Relaxed point defects in RbZr2N3 (P-3m1)

Each is one defect in a periodic cell, named by the atoms that it adds and removes. Nearby atoms may have rearranged, and its site needn't be the most stable one. Unless it was free, the lattice is the bulk crystal's, which may come from another functional.

One N vacancy (N35Rb12Zr24), relaxed in r2SCAN:
71
Lattice="9.9288 5.7324 0 -19.8577 0 0 3.3096 5.7324 9.3878" pbc="T T T"
Rb -16.548 0 0
Rb -6.619 0 0
Rb -11.584 2.866 0
Rb -4.977 2.869 0.015
Rb -1.655 2.866 0
Rb 4.973 2.876 0.015
Rb -9.929 5.732 0.016
Rb 0.004 5.72 0.015
N -13.246 3.818 2.282
N -9.929 3.843 2.334
N -6.612 3.817 2.282
N -3.305 3.822 2.299
N 0 3.83 2.282
N 3.306 3.822 2.301
N -8.292 6.677 2.334
N -4.966 6.684 2.299
N -1.657 6.691 2.299
N 1.657 6.691 2.301
N 4.966 6.684 2.301
N 8.293 6.678 2.334
Zr 0.001 1.991 3.228
Zr -11.653 4.738 3.228
Zr -8.205 4.737 3.228
Zr -4.944 4.774 3.271
Zr -1.663 4.796 3.271
Zr 1.662 4.795 3.272
Zr 4.945 4.774 3.272
Zr -6.631 7.636 3.279
Zr -3.322 7.627 3.271
Zr 3.322 7.627 3.272
Zr 6.632 7.636 3.279
Zr 0 7.657 3.279
N -14.893 2.866 4.694
N -11.581 2.87 4.694
N -8.277 2.87 4.694
N -4.964 2.866 4.694
N -13.234 5.733 4.694
N -6.624 5.732 4.694
N -3.31 5.732 4.693
N 0 5.732 4.694
N 3.31 5.732 4.695
N -8.276 8.594 4.694
N 8.277 8.594 4.694
Zr -16.536 3.838 6.117
Zr -13.226 3.829 6.109
Zr -6.632 3.829 6.109
Zr -3.322 3.837 6.116
Zr 0 3.807 6.109
Zr -4.945 6.69 6.116
Zr -1.662 6.669 6.116
Zr 1.663 6.669 6.117
Zr 4.944 6.69 6.117
Zr -11.652 6.728 6.16
Zr -8.205 6.727 6.16
Zr -0.001 9.474 6.16
N -14.891 4.781 7.089
N -11.565 4.788 7.053
N -8.293 4.787 7.053
N -4.966 4.78 7.087
N -1.657 4.774 7.087
N 1.657 4.773 7.089
N -9.928 7.622 7.053
N -6.612 7.647 7.106
N -3.306 7.643 7.087
N 0 7.635 7.106
N 3.305 7.643 7.089
N 6.612 7.648 7.106
Rb -9.929 5.732 9.372
Rb -0.004 5.745 9.373
Rb -4.973 8.589 9.373
Rb 4.977 8.596 9.373
